Relaxed structures: P63/mmc AlTi4N3(0001) on Pm-3m SmRh(111)

3 cells of AlTi4N3(0001) on 1 of SmRh(111), with [01-10] along [10-1]; the film is strained by −4.9% and −4.9% in the plane and +3.2% along its normal. The learned potential PET-MAD placed the film on the substrate, for up to three pairs of terminations. DFT then relaxed up to 6 Å on each side of the interface, with the rest of the substrate held and the rest of the film rigid, and the same atoms of each slab alone.

The interface (3 Al, 9 N, 6 Rh, 6 Sm and 12 Ti atoms), relaxed in r2SCAN+rVV10:
36
Lattice="4.9047 0 0 -2.4524 4.2476 0 0 0 35.84" pbc="T T F"
Sm 0 0.001 6.849
Rh -0.004 2.829 7.852
Sm 2.453 1.415 8.739
Rh 2.451 4.246 9.614
Sm 0.001 2.831 10.665
Rh 2.452 1.416 11.579
Sm -0.004 0.011 12.647
Rh -0.005 2.848 13.638
Sm 2.456 1.431 14.562
Rh 0.013 0.011 15.601
Sm 0.012 2.842 16.624
Rh 2.454 1.429 17.434
Ti 3.283 0.059 19.424
Ti 0.835 1.468 19.434
Ti -1.632 2.882 19.417
N 1.65 0.052 20.621
N -0.814 1.47 20.626
N 1.644 2.877 20.624
Ti 0.007 0.047 21.886
Ti 2.462 1.467 21.857
Ti 0.009 2.884 21.873
N 3.279 0.049 23.164
N 0.826 1.462 23.164
N -1.629 2.882 23.164
Ti 1.64 0.044 24.445
Ti -0.812 1.46 24.445
Ti 1.64 2.876 24.445
N 0.008 0.044 25.685
N 2.46 1.46 25.685
N 0.008 2.876 25.685
Ti 3.279 0.043 26.894
Ti 0.827 1.458 26.894
Ti -1.626 2.874 26.894
Al 1.646 0.038 29.155
Al -0.806 1.454 29.155
Al 1.646 2.87 29.155

The strained slab of P63/mmc AlTi4N3(0001) alone (3 Al, 9 N and 12 Ti atoms), relaxed in r2SCAN+rVV10:
24
Lattice="4.9047 0 0 -2.4524 4.2476 0 0 0 23.04" pbc="T T F"
Ti 3.295 0.054 6.684
Ti 0.842 1.47 6.684
Ti -1.61 2.886 6.684
N 1.66 0.054 7.856
N -0.793 1.47 7.856
N 1.66 2.886 7.856
Ti 0.025 0.055 9.095
Ti 2.478 1.471 9.095
Ti 0.025 2.887 9.095
N 3.295 0.055 10.396
N 0.843 1.471 10.396
N -1.61 2.887 10.396
Ti 1.658 0.053 11.681
Ti -0.795 1.469 11.681
Ti 1.658 2.885 11.681
N 0.026 0.052 12.921
N 2.478 1.468 12.921
N 0.026 2.884 12.921
Ti 3.297 0.051 14.13
Ti 0.844 1.467 14.13
Ti -1.608 2.883 14.13
Al 1.664 0.047 16.391
Al -0.789 1.463 16.391
Al 1.664 2.878 16.391

The interface (3 Al, 9 N, 6 Rh, 6 Sm and 12 Ti atoms), relaxed in r2SCAN+rVV10:
36
Lattice="4.9047 0 0 -2.4524 4.2476 0 0 0 35.84" pbc="T T F"
Sm 0 0.001 6.913
Rh -0.004 2.829 7.917
Sm 2.453 1.415 8.803
Rh 2.451 4.246 9.679
Sm 0.001 2.831 10.73
Rh 2.452 1.416 11.643
Sm -0.002 0.004 12.716
Rh 0 2.838 13.703
Sm 2.45 1.424 14.633
Rh -0.003 0.01 15.625
Sm -0.001 2.841 16.716
Rh 2.457 1.423 17.538
Al 0.843 1.394 19.449
Al 3.284 0.038 19.454
Al 3.237 2.831 19.456
Ti 0.003 0.005 21.694
Ti 0.004 2.837 21.694
Ti 2.455 1.421 21.767
N -0.806 1.423 22.912
N 1.634 2.844 22.912
N -0.816 4.245 22.912
Ti 3.277 0.002 24.15
Ti 0.817 1.423 24.151
Ti -1.627 2.842 24.15
N 0.005 0.008 25.443
N 2.458 1.424 25.443
N 0.005 2.84 25.443
Ti 1.637 0.009 26.735
Ti -0.815 1.424 26.735
Ti 1.637 2.84 26.735
N 3.271 0.008 27.999
N 0.819 1.424 27.999
N -1.634 2.84 27.999
Ti -0.002 0.006 29.183
Ti 2.45 1.421 29.183
Ti -0.002 2.837 29.183

The strained slab of P63/mmc AlTi4N3(0001) alone (3 Al, 9 N and 12 Ti atoms), relaxed in r2SCAN+rVV10:
24
Lattice="4.9047 0 0 -2.4524 4.2476 0 0 0 23.04" pbc="T T F"
Al 3.276 0.002 6.644
Al 0.824 1.418 6.644
Al -1.628 2.834 6.644
Ti 0.007 0.004 8.925
Ti 2.459 1.42 8.924
Ti 0.007 2.836 8.924
N 1.644 0.009 10.129
N -0.808 1.425 10.129
N 1.644 2.841 10.129
Ti 3.279 0.009 11.365
Ti 0.826 1.425 11.365
Ti -1.626 2.841 11.365
N 0.011 0.011 12.652
N 2.463 1.427 12.652
N 0.011 2.843 12.652
Ti 1.643 0.011 13.944
Ti -0.81 1.427 13.944
Ti 1.642 2.843 13.944
N 3.276 0.011 15.208
N 0.824 1.427 15.208
N -1.628 2.843 15.208
Ti 0.003 0.009 16.392
Ti 2.456 1.425 16.392
Ti 0.003 2.84 16.392

The interface (3 Al, 9 N, 6 Rh, 6 Sm and 12 Ti atoms), relaxed in r2SCAN+rVV10:
36
Lattice="4.9047 0 0 -2.4524 4.2476 0 0 0 35.84" pbc="T T F"
Rh -0.003 2.824 6.805
Sm 2.451 1.412 7.28
Rh 0.001 0.001 8.311
Sm -0.001 2.83 9.343
Rh 2.449 1.415 10.245
Sm 0 0 11.191
Rh -0.009 2.831 12.325
Sm 2.432 1.409 13.254
Rh 2.426 4.237 14.059
Sm -0.024 2.8 15.255
Sm 2.415 4.174 16.827
Rh 2.372 1.287 17.393
Ti 3.291 2.546 19.45
Ti 0.849 1.162 19.485
Ti 0.813 3.986 19.466
N 4.096 1.14 20.666
N 1.655 2.565 20.667
N -0.805 3.977 20.662
Ti 2.466 1.141 21.895
Ti 0.009 2.558 21.922
Ti 2.47 3.974 21.912
N 0.831 1.143 23.203
N 3.284 2.557 23.203
N 0.829 3.973 23.202
Ti 4.097 1.139 24.485
Ti 1.644 2.555 24.485
Ti -0.808 3.971 24.485
N 2.465 1.139 25.726
N 0.013 2.554 25.726
N 2.465 3.97 25.726
Ti 0.831 1.137 26.934
Ti 3.283 2.553 26.934
Ti 0.831 3.969 26.934
Al 4.103 1.133 29.196
Al 1.65 2.549 29.196
Al -0.802 3.965 29.196
